Relaxed point defects in In2C3N6 (P321)

Each is one defect in a periodic cell, named by the atoms that it adds and removes. Nearby atoms may have rearranged, and its site needn't be the most stable one. Unless it was free, the lattice is the bulk crystal's, which may come from another functional.

One N vacancy (C36In24N71, charge +1), loosely relaxed in r2SCAN+rVV10:
131
Lattice="9.0403 5.2194 0 0 10.4388 0 0 0 19.3459" pbc="T T T"
C 1.881 7.25 0.007
C 4.893 8.477 0.02
C 2.454 10.508 0.488
N 1.853 3.217 1.197
N 5.276 5.215 1.219
N 7.913 7.205 1.221
N 1.867 7.279 1.232
N 4.87 8.498 1.247
N 8.324 10.432 1.219
N 4.906 12.404 1.191
N 7.89 13.712 1.22
In 3.022 1.76 2.349
In 6.047 6.943 2.397
In 9.014 12.185 2.406
In 6.02 3.49 2.459
In 3.043 8.601 2.516
In 9.031 8.705 2.473
N 3.569 10.438 3.544
N 1.178 2.013 3.61
N 4.182 3.153 3.636
N 0.651 5.23 3.643
N 1.164 8.396 3.649
N 7.195 12.482 3.645
N 6.677 5.219 3.658
N 4.235 7.226 3.674
N 7.202 8.382 3.668
C 3.884 10.569 4.734
C 1.157 1.717 4.801
C 3.934 3.325 4.825
C 6.942 5.347 4.847
C 0.914 5.352 4.835
C 0.922 8.556 4.842
C 7.172 12.184 4.834
C 4.189 6.944 4.866
C 6.947 8.549 4.853
N 4.166 10.75 5.905
N 1.191 1.419 5.987
N 3.662 3.449 6.01
N 1.15 5.522 6.022
N 7.179 5.527 6.034
N 0.651 8.669 6.028
N 6.66 8.668 6.038
N 7.205 11.883 6.019
N 4.198 6.666 6.053
In 3 5.206 7.193
In 6.005 10.432 7.168
In 9.027 15.649 7.187
In 2.994 1.729 7.305
In 9.023 12.165 7.336
In 6.02 6.955 7.358
N 4.834 11.827 8.448
N 2.335 3.482 8.465
N 4.828 5.491 8.47
N 1.838 6.64 8.484
N 7.879 6.65 8.479
N 5.345 8.722 8.509
N 1.809 10.719 8.474
N 7.815 10.719 8.476
N 8.37 13.932 8.474
C 5.08 12.012 9.636
C 2.076 3.614 9.656
C 4.855 5.216 9.663
C 2.079 6.822 9.67
C 8.115 6.82 9.668
C 5.08 8.86 9.696
C 1.839 10.436 9.666
C 7.844 10.436 9.667
C 8.116 14.056 9.665
N 1.843 3.794 10.843
N 5.353 12.15 10.821
N 4.832 4.943 10.855
N 8.378 6.944 10.857
N 2.346 6.954 10.858
N 4.84 9.046 10.885
N 1.815 10.155 10.858
N 7.819 10.152 10.857
N 7.887 14.224 10.856
In 6.022 3.481 11.982
In 2.998 8.705 12.035
In 9.03 8.711 12.005
In 3.008 5.231 12.148
In 9.032 5.228 12.155
In 6.009 10.444 12.172
N 0.655 1.773 13.309
N 4.2 3.767 13.28
N 1.153 4.919 13.3
N 7.18 4.915 13.295
N 3.669 6.991 13.318
N 1.193 9.016 13.338
N 7.208 8.992 13.309
N 6.663 12.208 13.295
N 4.172 10.126 13.428
C 0.94 1.884 14.492
C 4.195 3.487 14.467
C 0.925 5.09 14.489
C 6.956 5.093 14.484
C 3.957 7.11 14.5
C 1.169 8.72 14.524
C 7.185 8.697 14.495
C 6.958 12.328 14.476
C 3.897 10.303 14.601
N 1.191 2.043 15.684
N 4.248 3.201 15.658
N 0.671 5.214 15.683
N 6.708 5.222 15.677
N 4.217 7.279 15.686
N 1.2 8.424 15.715
N 7.218 8.401 15.684
N 7.22 12.498 15.66
N 3.59 10.43 15.794
In 3.062 1.824 16.829
In 0.007 6.955 16.848
In 0.003 3.481 16.911
In 6.048 6.95 16.864
In 6.063 13.937 16.919
In 3.05 8.658 16.96
N 1.897 3.197 18.094
N 5.3 5.226 18.11
N 1.878 7.219 18.13
N 7.914 7.18 18.114
N 4.92 8.463 18.14
N 8.341 10.448 18.111
N 4.903 12.392 18.084
N 7.934 13.679 18.113
N 2.466 10.426 18.658
C 1.882 3.208 19.319
C 5.292 5.22 19.337
C 7.911 7.195 19.34
C 8.332 10.441 19.338
C 4.905 12.403 19.311
C 7.909 13.693 19.339

One N vacancy (C36In24N71, charge -1), relaxed in r2SCAN+rVV10:
131
Lattice="9.0403 5.2194 0 0 10.4388 0 0 0 19.3459" pbc="T T T"
C 1.931 3.274 0.038
C 5.353 5.253 0.005
C 1.933 7.248 0.041
C 7.976 7.215 0.006
C 4.977 8.494 0.032
C 8.358 10.473 -0.001
C 4.973 12.49 0.033
C 2.47 10.479 0.118
N 5.405 5.276 1.233
N 8.04 7.253 1.233
N 8.447 10.492 1.222
N 8.039 13.769 1.212
N 1.99 3.325 1.266
N 2.015 7.292 1.268
N 5.042 8.566 1.259
N 5.05 12.521 1.26
N 2.533 10.505 1.35
In 0.137 7.033 2.399
In 6.143 7.023 2.385
In 3.168 1.858 2.465
In 0.119 3.531 2.458
In 3.156 8.758 2.533
In 6.168 13.998 2.456
N 6.824 5.293 3.642
N 7.343 12.549 3.649
N 1.277 2.094 3.722
N 0.744 5.271 3.663
N 4.349 7.315 3.692
N 7.331 8.438 3.69
N 4.366 3.272 3.77
N 1.315 8.414 3.76
C 3.9 10.517 4.237
C 6.991 5.368 4.849
C 7.207 12.192 4.809
C 1.185 1.736 4.88
C 4.037 3.363 4.939
C 0.924 5.347 4.868
C 4.219 6.959 4.852
C 0.987 8.542 4.927
C 7.015 8.559 4.859
N 4.221 10.597 5.374
N 4.162 6.62 6.029
N 6.649 8.628 6.031
N 7.135 11.855 5.987
N 1.181 1.361 6.054
N 3.643 3.408 6.106
N 1.081 5.462 6.08
N 7.139 5.485 6.06
N 0.616 8.623 6.096
In 5.951 10.381 7.079
In 2.953 5.217 7.204
In 8.973 15.599 7.213
In 5.973 6.917 7.333
In 8.948 12.131 7.341
In 2.848 1.796 7.38
N 4.731 11.734 8.323
N 5.238 8.695 8.422
N 2.258 3.517 8.527
N 4.76 5.495 8.501
N 1.76 6.615 8.522
N 7.811 6.615 8.506
N 1.744 10.701 8.507
N 7.725 10.68 8.459
N 8.273 13.885 8.493
C 5.025 11.959 9.508
C 4.997 8.831 9.617
C 7.775 10.387 9.647
C 2.007 3.621 9.721
C 4.787 5.198 9.687
C 2.02 6.794 9.704
C 8.057 6.79 9.694
C 1.775 10.41 9.698
C 8.037 14.019 9.687
N 5.34 12.133 10.67
N 4.778 9.01 10.808
N 7.771 10.101 10.838
N 1.785 3.773 10.911
N 4.757 4.9 10.873
N 2.314 6.92 10.885
N 8.338 6.913 10.877
N 1.749 10.119 10.884
N 7.82 14.201 10.877
In 5.952 3.446 11.993
In 2.955 8.681 12.043
In 8.967 8.676 12.048
In 5.957 10.414 12.128
In 2.957 5.206 12.205
In 8.973 5.194 12.199
N 0.59 1.743 13.342
N 4.133 3.711 13.29
N 1.08 4.922 13.315
N 7.097 4.903 13.293
N 3.636 6.967 13.324
N 1.138 8.966 13.335
N 7.143 8.973 13.308
N 4.11 10.141 13.278
N 6.6 12.179 13.251
C 6.93 12.314 14.431
C 0.91 1.877 14.52
C 4.138 3.425 14.486
C 0.88 5.096 14.512
C 6.889 5.087 14.487
C 3.933 7.1 14.509
C 1.13 8.68 14.528
C 7.15 8.683 14.502
C 3.884 10.314 14.477
N 7.222 12.503 15.6
N 1.193 2.069 15.693
N 4.204 3.139 15.67
N 0.66 5.22 15.708
N 6.659 5.219 15.68
N 4.197 7.285 15.686
N 1.185 8.393 15.714
N 7.219 8.386 15.684
N 3.626 10.433 15.663
In 6.03 6.959 16.895
In 3.023 12.169 16.928
In 9.032 12.181 16.889
In 6.032 13.914 16.934
In 0.007 3.48 16.965
In 3.024 8.707 16.995
N 5.298 5.23 18.127
N 7.91 7.171 18.128
N 8.266 10.451 18.12
N 7.907 13.665 18.107
N 1.869 3.23 18.16
N 1.848 7.198 18.165
N 4.913 8.422 18.154
N 2.401 10.456 18.236
N 4.891 12.455 18.153
C 7.97 13.714 19.333

One C vacancy (C35In24N72, charge -2), relaxed in r2SCAN+rVV10:
131
Lattice="9.0403 5.2194 0 0 10.4388 0 0 0 19.3459" pbc="T T T"
C 1.954 3.284 0.031
C 5.015 8.512 0.049
C 1.98 7.319 0.078
C 4.98 12.516 0.053
C 2.536 10.514 0.193
N 5.446 5.315 1.212
N 8.058 7.316 1.189
N 8.51 10.583 1.184
N 8.079 13.84 1.177
N 2.015 3.353 1.254
N 2.089 7.416 1.298
N 5.093 8.607 1.27
N 5.045 12.553 1.279
N 2.593 10.565 1.422
In 0.118 3.614 2.429
In 6.194 3.59 2.438
In 6.187 7.043 2.383
In 0.204 7.129 2.392
In 3.157 1.909 2.59
In 3.274 8.883 2.69
N 6.894 5.324 3.628
N 0.788 5.352 3.632
N 7.331 8.496 3.648
N 7.396 12.604 3.606
N 1.228 2.21 3.707
N 4.396 7.289 3.716
N 4.405 3.364 3.752
N 1.365 8.467 3.805
N 3.689 10.703 4.298
C 7.225 12.183 4.745
C 1.055 1.788 4.841
C 6.977 5.337 4.847
C 0.923 5.383 4.845
C 7.026 8.513 4.833
C 4.048 3.465 4.915
C 4.216 6.943 4.873
C 0.996 8.541 4.964
N 3.958 10.829 5.499
N 7.121 11.776 5.892
N 0.98 1.393 6
N 6.663 8.512 6.003
N 3.621 3.49 6.065
N 1.037 5.443 6.065
N 7.048 5.369 6.071
N 4.095 6.625 6.05
N 0.582 8.573 6.122
In 5.788 10.307 6.935
In 2.865 1.687 7.176
In 2.881 5.181 7.218
In 8.92 15.559 7.2
In 5.928 6.858 7.321
In 8.854 12.062 7.319
N 4.685 11.695 8.343
N 5.173 8.597 8.423
N 7.622 10.594 8.379
N 2.243 3.404 8.476
N 4.701 5.446 8.497
N 1.659 6.531 8.544
N 7.745 6.536 8.511
N 1.681 10.667 8.468
N 8.205 13.819 8.484
C 4.991 11.926 9.508
C 4.973 8.757 9.618
C 7.722 10.318 9.567
C 2.013 3.538 9.669
C 4.761 5.17 9.685
C 1.961 6.74 9.711
C 8.02 6.734 9.686
C 1.743 10.374 9.655
C 8.01 13.961 9.683
N 5.334 12.102 10.679
N 4.786 8.962 10.816
N 1.742 10.087 10.849
N 7.771 10.059 10.767
N 1.805 3.732 10.863
N 4.771 4.901 10.879
N 2.299 6.892 10.878
N 8.33 6.876 10.86
N 7.828 14.157 10.878
In 2.962 8.661 12.028
In 8.977 8.659 11.99
In 5.944 13.837 11.967
In 5.958 10.404 12.075
In 2.954 5.175 12.182
In 8.982 15.607 12.175
N 0.587 1.727 13.325
N 4.134 3.695 13.295
N 1.077 4.898 13.28
N 7.108 4.871 13.273
N 3.612 6.937 13.339
N 1.156 8.966 13.337
N 7.161 8.967 13.267
N 4.13 10.108 13.299
N 6.608 12.153 13.253
C 6.948 12.301 14.426
C 0.924 1.867 14.497
C 4.152 3.416 14.491
C 0.892 5.089 14.477
C 6.9 5.075 14.463
C 3.928 7.089 14.516
C 1.158 8.689 14.531
C 7.173 8.685 14.46
C 3.901 10.293 14.493
N 7.243 8.397 15.648
N 7.252 12.507 15.592
N 1.221 2.068 15.667
N 4.229 3.133 15.676
N 0.694 5.231 15.675
N 6.672 5.222 15.656
N 4.212 7.296 15.687
N 1.219 8.408 15.72
N 3.641 10.425 15.682
In 0.038 3.487 16.937
In 0.034 6.966 16.88
In 6.058 6.97 16.875
In 3.046 12.168 16.948
In 6.053 13.917 16.928
In 3.047 8.714 17.027
N 1.887 3.224 18.149
N 5.327 5.243 18.108
N 7.941 7.169 18.087
N 8.299 10.458 18.087
N 7.937 13.68 18.076
N 1.87 7.222 18.201
N 4.941 8.419 18.169
N 4.915 12.476 18.169
N 2.463 10.465 18.308
C 5.387 5.28 19.332
C 7.998 7.244 19.312
C 8.406 10.519 19.311
C 8.008 13.757 19.301

One C vacancy (C35In24N72, charge -1, atomic moments summing to 0.7 μB), loosely relaxed in r2SCAN+rVV10:
131
Lattice="9.0403 5.2194 0 0 10.4388 0 0 0 19.3459" pbc="T T T"
C 1.957 3.289 0.027
C 1.959 7.275 0.046
C 4.994 8.508 0.036
C 4.989 12.516 0.03
C 2.536 10.496 0.172
N 5.436 5.324 1.221
N 8.063 7.308 1.211
N 8.479 10.542 1.195
N 8.079 13.823 1.187
N 2.027 3.36 1.252
N 2.05 7.344 1.271
N 5.064 8.601 1.261
N 5.068 12.568 1.256
N 2.611 10.539 1.406
In 0.146 3.59 2.441
In 6.202 3.606 2.444
In 0.163 7.075 2.392
In 6.173 7.063 2.386
In 3.195 1.911 2.506
In 3.196 8.789 2.579
N 0.791 5.322 3.638
N 6.871 5.339 3.627
N 7.378 12.599 3.63
N 1.286 2.152 3.696
N 4.386 7.363 3.711
N 7.359 8.486 3.673
N 4.412 3.317 3.77
N 1.347 8.451 3.77
N 3.781 10.647 4.303
C 1.128 1.753 4.838
C 6.978 5.371 4.844
C 7.018 8.553 4.842
C 7.217 12.194 4.773
C 4.052 3.399 4.932
C 0.931 5.367 4.851
C 4.209 6.977 4.858
C 0.994 8.547 4.933
N 4.02 10.78 5.48
N 7.123 11.814 5.933
N 1.061 1.366 6.002
N 4.111 6.613 6.023
N 6.618 8.58 6.003
N 3.623 3.423 6.084
N 1.053 5.441 6.069
N 7.072 5.428 6.066
N 0.587 8.598 6.091
In 5.889 10.35 7.026
In 2.906 5.176 7.209
In 8.929 15.57 7.206
In 2.85 1.702 7.265
In 5.931 6.893 7.327
In 8.908 12.096 7.326
N 4.708 11.7 8.329
N 5.2 8.656 8.417
N 7.674 10.636 8.413
N 2.245 3.424 8.486
N 4.718 5.465 8.486
N 1.707 6.563 8.524
N 7.763 6.575 8.502
N 1.699 10.673 8.473
N 8.225 13.845 8.479
C 5.006 11.929 9.506
C 4.978 8.797 9.614
C 7.743 10.349 9.602
C 2.007 3.552 9.679
C 4.764 5.175 9.673
C 1.987 6.758 9.699
C 8.028 6.757 9.684
C 1.749 10.381 9.663
C 8.014 13.982 9.677
N 5.328 12.107 10.672
N 4.774 8.984 10.808
N 7.761 10.074 10.796
N 1.792 3.734 10.871
N 4.759 4.89 10.863
N 2.302 6.896 10.874
N 8.327 6.887 10.862
N 1.744 10.094 10.853
N 7.818 14.167 10.87
In 2.946 8.664 12.027
In 8.968 8.66 12.015
In 5.944 13.865 11.968
In 5.955 10.392 12.101
In 2.946 5.175 12.178
In 8.975 15.609 12.177
N 6.596 12.159 13.245
N 0.584 1.724 13.329
N 4.132 3.69 13.286
N 1.071 4.9 13.296
N 7.095 4.878 13.278
N 3.611 6.944 13.33
N 1.14 8.955 13.339
N 7.143 8.958 13.288
N 4.113 10.116 13.287
C 6.932 12.303 14.422
C 0.914 1.863 14.503
C 4.145 3.413 14.483
C 0.878 5.087 14.492
C 6.889 5.074 14.47
C 3.922 7.09 14.509
C 1.14 8.68 14.535
C 7.156 8.678 14.482
C 3.888 10.298 14.483
N 7.232 12.503 15.588
N 1.207 2.062 15.674
N 4.216 3.132 15.669
N 0.671 5.225 15.689
N 6.663 5.218 15.663
N 4.2 7.291 15.682
N 1.199 8.401 15.724
N 7.226 8.39 15.669
N 3.634 10.428 15.671
In 0.025 3.477 16.939
In 0.005 6.958 16.875
In 6.042 6.959 16.875
In 3.027 12.165 16.929
In 6.044 13.922 16.922
In 3.035 8.712 17.002
N 1.881 3.224 18.149
N 5.314 5.236 18.117
N 7.926 7.167 18.109
N 8.283 10.45 18.095
N 7.921 13.665 18.087
N 1.861 7.202 18.172
N 4.924 8.414 18.159
N 4.906 12.461 18.15
N 2.45 10.459 18.292
C 5.376 5.28 19.341
C 7.994 7.24 19.332
C 8.382 10.497 19.32
C 7.998 13.741 19.311

One In vacancy (C36In23N72, charge -3), relaxed in r2SCAN+rVV10:
131
Lattice="9.0403 5.2194 0 0 10.4388 0 0 0 19.3459" pbc="T T T"
C 1.89 7.12 0.055
C 8.232 10.46 0.054
C 7.957 13.741 0.052
N 1.731 3.739 1.131
N 1.908 10.085 1.132
N 5.353 12.29 1.138
N 5.31 5.215 1.186
N 7.884 7.232 1.186
N 4.849 8.454 1.186
N 1.905 7.066 1.275
N 8.154 10.472 1.272
N 7.98 13.797 1.272
In 6.015 6.966 2.379
In 9.026 12.186 2.405
In 0.09 3.432 2.459
In 5.92 3.429 2.46
In 2.997 8.819 2.46
N 6.695 5.243 3.618
N 4.179 7.243 3.618
N 7.174 8.416 3.617
N 0.946 1.931 3.676
N 4.189 3.448 3.676
N 0.551 5.222 3.707
N 1.217 8.327 3.706
N 3.865 10.314 3.676
N 7.235 12.573 3.707
C 6.944 5.36 4.806
C 4.164 6.967 4.805
C 6.95 8.567 4.806
C 1.03 1.74 4.854
C 3.989 3.461 4.856
C 0.862 5.346 4.877
C 0.958 8.527 4.879
C 3.992 10.475 4.855
C 7.194 12.24 4.878
N 7.165 5.507 6.008
N 4.189 6.697 6.006
N 6.713 8.681 6.009
N 1.154 1.491 6.078
N 3.721 3.471 6.082
N 1.137 5.524 6.061
N 0.673 8.671 6.065
N 4.146 10.699 6.08
N 7.216 11.91 6.061
In 0.009 0.03 7.146
In 3.023 5.193 7.147
In 5.987 10.44 7.146
In 3.007 1.743 7.21
In 6.021 6.962 7.274
In 9.034 12.18 7.334
N 2.371 3.486 8.508
N 4.819 5.553 8.488
N 1.849 6.626 8.495
N 7.841 6.624 8.488
N 5.398 8.704 8.485
N 7.815 10.741 8.494
N 1.809 10.762 8.509
N 4.834 11.855 8.511
N 8.39 13.953 8.491
C 2.1 3.617 9.687
C 4.856 5.247 9.67
C 2.092 6.805 9.679
C 8.092 6.804 9.67
C 5.124 8.826 9.669
C 7.857 10.441 9.677
C 1.838 10.452 9.685
C 5.092 12.028 9.687
C 8.122 14.069 9.677
N 1.853 3.794 10.88
N 4.837 4.943 10.858
N 2.36 6.937 10.868
N 8.371 6.935 10.857
N 4.878 8.995 10.858
N 1.814 10.143 10.877
N 7.844 10.145 10.867
N 5.378 12.156 10.877
N 7.881 14.229 10.868
In 0.007 3.475 12.011
In 6.022 3.478 12.009
In 3.017 8.706 12.011
In 3.009 5.211 12.164
In 0.011 10.437 12.164
In 6.024 10.445 12.163
N 0.665 1.763 13.291
N 4.209 3.762 13.29
N 1.147 4.927 13.322
N 7.186 4.915 13.308
N 3.676 6.979 13.31
N 1.191 8.97 13.324
N 7.222 8.987 13.311
N 4.169 10.136 13.287
N 6.705 12.203 13.322
C 0.958 1.889 14.482
C 4.184 3.451 14.482
C 0.894 5.104 14.51
C 6.94 5.079 14.497
C 3.954 7.112 14.496
C 1.171 8.654 14.51
C 7.209 8.683 14.498
C 3.922 10.316 14.481
C 6.997 12.336 14.506
N 1.22 2.062 15.655
N 4.214 3.139 15.656
N 0.611 5.23 15.691
N 6.665 5.198 15.682
N 4.205 7.295 15.678
N 1.211 8.335 15.688
N 7.252 8.374 15.679
N 3.649 10.449 15.658
N 7.259 12.521 15.684
In 6.039 6.956 16.881
In 0.034 3.473 16.983
In 0.01 6.957 16.969
In 3.017 8.713 16.982
In 3.026 12.175 17.007
In 6.03 13.896 16.984
N 1.869 3.227 18.081
N 5.241 5.249 18.081
N 7.914 7.112 18.082
N 4.964 8.497 18.083
N 2.319 10.425 18.082
N 4.901 12.425 18.076
N 1.887 7.181 18.167
N 8.309 10.436 18.166
N 7.923 13.693 18.164
C 1.806 3.458 19.314
C 5.274 5.233 19.311
C 7.899 7.17 19.312
C 4.909 8.477 19.313
C 2.131 10.271 19.314
C 5.106 12.367 19.314

One In vacancy (C36In23N72, charge -2, atomic moments summing to 0.7 μB), loosely relaxed in r2SCAN+rVV10:
131
Lattice="9.0403 5.2194 0 0 10.4388 0 0 0 19.3459" pbc="T T T"
C 1.885 7.142 0.044
C 7.951 13.737 0.041
C 8.25 10.466 0.051
N 1.742 3.713 1.139
N 5.36 12.305 1.14
N 5.313 5.212 1.186
N 7.89 7.233 1.189
N 4.837 8.452 1.189
N 1.921 10.106 1.158
N 1.888 7.088 1.263
N 8.166 10.474 1.269
N 7.982 13.792 1.26
In 6.02 6.972 2.376
In 9.012 12.176 2.421
In 0.075 3.441 2.464
In 5.929 3.442 2.466
In 3.012 8.795 2.482
N 6.694 5.24 3.615
N 4.179 7.223 3.616
N 7.166 8.418 3.619
N 0.961 1.943 3.677
N 4.182 3.442 3.671
N 0.563 5.222 3.705
N 1.211 8.329 3.696
N 3.855 10.313 3.684
N 7.223 12.574 3.7
C 3.973 3.452 4.85
C 6.947 5.359 4.804
C 4.165 6.948 4.806
C 6.938 8.569 4.809
C 1.043 1.743 4.854
C 0.868 5.347 4.879
C 0.955 8.531 4.872
C 3.993 10.487 4.86
C 7.185 12.241 4.873
N 7.172 5.512 6.002
N 4.193 6.677 6.004
N 6.697 8.682 6.009
N 1.169 1.486 6.073
N 3.699 3.463 6.07
N 1.138 5.525 6.063
N 0.672 8.678 6.056
N 4.158 10.728 6.078
N 7.21 11.912 6.055
In 0.002 0.029 7.156
In 3.005 1.738 7.235
In 3.01 5.203 7.164
In 5.999 10.439 7.158
In 6.024 6.964 7.28
In 9.028 12.18 7.334
N 2.364 3.484 8.507
N 4.819 5.541 8.486
N 1.847 6.637 8.495
N 7.848 6.631 8.491
N 5.383 8.708 8.49
N 7.817 10.739 8.493
N 1.814 10.756 8.506
N 4.835 11.861 8.51
N 8.384 13.956 8.484
C 2.097 3.614 9.688
C 4.855 5.239 9.669
C 2.088 6.812 9.68
C 8.097 6.808 9.674
C 5.116 8.831 9.676
C 7.857 10.441 9.678
C 1.843 10.452 9.684
C 5.088 12.03 9.688
C 8.121 14.068 9.672
N 1.855 3.788 10.881
N 4.834 4.938 10.857
N 2.355 6.94 10.869
N 8.375 6.934 10.861
N 4.875 9.002 10.866
N 1.818 10.15 10.876
N 7.844 10.146 10.868
N 5.369 12.153 10.88
N 7.884 14.224 10.865
In 0.002 3.476 12.009
In 3.016 8.705 12.013
In 6.025 13.914 12.006
In 3.009 5.212 12.16
In 0.009 10.436 12.162
In 6.028 10.446 12.164
N 0.662 1.763 13.295
N 4.209 3.764 13.294
N 1.151 4.922 13.318
N 7.184 4.913 13.303
N 3.678 6.978 13.302
N 1.194 8.975 13.328
N 7.222 8.989 13.308
N 4.17 10.136 13.303
N 6.701 12.203 13.321
C 0.953 1.886 14.483
C 4.182 3.453 14.482
C 0.905 5.099 14.506
C 6.942 5.076 14.492
C 3.959 7.107 14.486
C 1.173 8.666 14.514
C 7.209 8.688 14.494
C 3.923 10.314 14.493
C 6.991 12.332 14.505
N 1.213 2.057 15.661
N 4.211 3.143 15.66
N 0.631 5.225 15.691
N 6.672 5.194 15.679
N 4.213 7.285 15.669
N 1.214 8.357 15.697
N 7.25 8.382 15.678
N 3.649 10.446 15.674
N 7.248 12.513 15.686
In 0.009 6.953 16.939
In 6.045 6.954 16.875
In 0.025 3.478 16.978
In 3.044 8.704 16.962
In 3.024 12.183 16.972
In 6.023 13.895 16.963
N 1.877 3.206 18.089
N 5.248 5.236 18.08
N 7.918 7.115 18.086
N 4.959 8.49 18.086
N 2.308 10.433 18.104
N 4.893 12.399 18.08
N 1.887 7.206 18.157
N 8.336 10.448 18.164
N 7.912 13.688 18.153
C 1.817 3.441 19.319
C 5.28 5.224 19.311
C 7.903 7.174 19.315
C 4.898 8.471 19.315
C 2.131 10.281 19.331
C 5.103 12.363 19.315

One interstitial N atom (C36In24N73, charge +1), loosely relaxed in r2SCAN+rVV10:
133
Lattice="9.0403 5.2194 0 0 10.4388 0 0 0 19.3459" pbc="T T T"
C 1.893 3.215 0.043
C 5.319 5.225 0.005
C 7.93 7.195 0.008
C 2.491 10.413 0.223
N 4.804 8.203 1.096
N 5.337 5.232 1.232
N 1.832 7.156 1.215
N 7.943 7.241 1.237
N 8.443 10.424 1.188
N 4.77 12.656 1.193
N 7.88 13.673 1.216
N 1.869 3.224 1.269
N 2.569 10.408 1.472
In 6.09 6.952 2.404
In 3.017 8.516 2.416
N 6.108 10.812 2.375
In 9.023 12.212 2.422
In 3.012 1.818 2.534
In 0.039 3.501 2.475
In 6.046 3.553 2.468
N 5.442 10.049 2.832
N 1.196 2.094 3.749
N 4.232 3.212 3.721
N 0.592 5.268 3.689
N 6.679 5.266 3.688
N 4.282 7.366 3.683
N 1.256 8.406 3.691
N 7.321 8.285 3.751
N 7.314 12.715 3.769
C 3.657 10.852 4.604
C 1.105 1.821 4.935
C 3.952 3.38 4.904
C 0.845 5.384 4.881
C 6.904 5.384 4.883
C 4.166 7.034 4.861
C 6.977 8.526 4.895
C 0.96 8.582 4.869
C 7.174 12.314 4.914
N 3.999 10.763 5.728
N 4.134 6.709 6.034
N 0.608 8.701 6.034
N 6.581 8.699 6.043
N 1.076 1.542 6.127
N 3.636 3.484 6.079
N 1.072 5.542 6.073
N 7.108 5.543 6.079
N 7.108 11.93 6.074
In 8.958 5.225 7.217
In 2.934 5.272 7.214
In 5.961 10.436 7.178
In 2.875 1.828 7.393
In 5.961 6.981 7.373
In 8.957 12.205 7.368
N 4.753 11.829 8.401
N 2.262 3.566 8.51
N 4.748 5.538 8.495
N 1.779 6.698 8.505
N 7.809 6.673 8.524
N 5.247 8.752 8.472
N 1.759 10.733 8.491
N 7.76 10.733 8.491
N 8.291 13.96 8.489
C 5.033 12.018 9.591
C 2.024 3.655 9.709
C 4.792 5.23 9.68
C 2.029 6.845 9.696
C 8.064 6.832 9.711
C 5.012 8.876 9.669
C 1.792 10.442 9.683
C 7.803 10.434 9.678
C 8.057 14.073 9.686
N 5.338 12.156 10.762
N 1.815 3.784 10.904
N 4.779 4.925 10.863
N 2.311 6.948 10.88
N 8.353 6.946 10.895
N 4.798 9.04 10.862
N 7.792 10.141 10.866
N 1.77 10.152 10.87
N 7.844 14.227 10.88
In 5.978 3.481 12.001
In 2.963 8.711 12.04
In 8.996 8.708 12.046
In 2.977 5.225 12.183
In 8.998 5.229 12.189
In 5.977 10.436 12.163
N 4.167 3.762 13.31
N 1.114 4.938 13.314
N 7.132 4.923 13.305
N 3.651 6.991 13.301
N 1.155 9.002 13.349
N 7.175 8.994 13.319
N 4.125 10.152 13.344
N 6.622 12.205 13.279
N 0.621 1.767 13.359
C 0.928 1.87 14.539
C 4.163 3.459 14.497
C 0.914 5.087 14.512
C 6.926 5.077 14.5
C 3.944 7.096 14.486
C 1.151 8.707 14.536
C 7.187 8.681 14.503
C 3.886 10.314 14.532
C 6.943 12.322 14.458
N 7.229 12.49 15.635
N 1.196 2.023 15.726
N 4.217 3.153 15.681
N 0.693 5.194 15.711
N 6.696 5.188 15.698
N 4.205 7.246 15.671
N 1.204 8.405 15.723
N 7.261 8.357 15.68
N 3.616 10.428 15.725
In 0.007 6.94 16.857
In 6.055 6.935 16.854
In 3.039 12.18 16.913
In 6.045 13.898 16.934
In 0.024 3.46 16.962
In 3.048 8.68 16.953
N 4.993 8.526 18.022
N 5.298 5.221 18.125
N 7.921 7.146 18.131
N 1.917 7.152 18.111
N 8.286 10.439 18.088
N 4.927 12.368 18.109
N 7.937 13.655 18.109
N 1.912 3.21 18.163
N 2.409 10.417 18.36
C 4.905 8.366 19.237
C 1.877 7.157 19.333
C 8.363 10.43 19.313
C 4.85 12.51 19.328
C 7.909 13.66 19.334
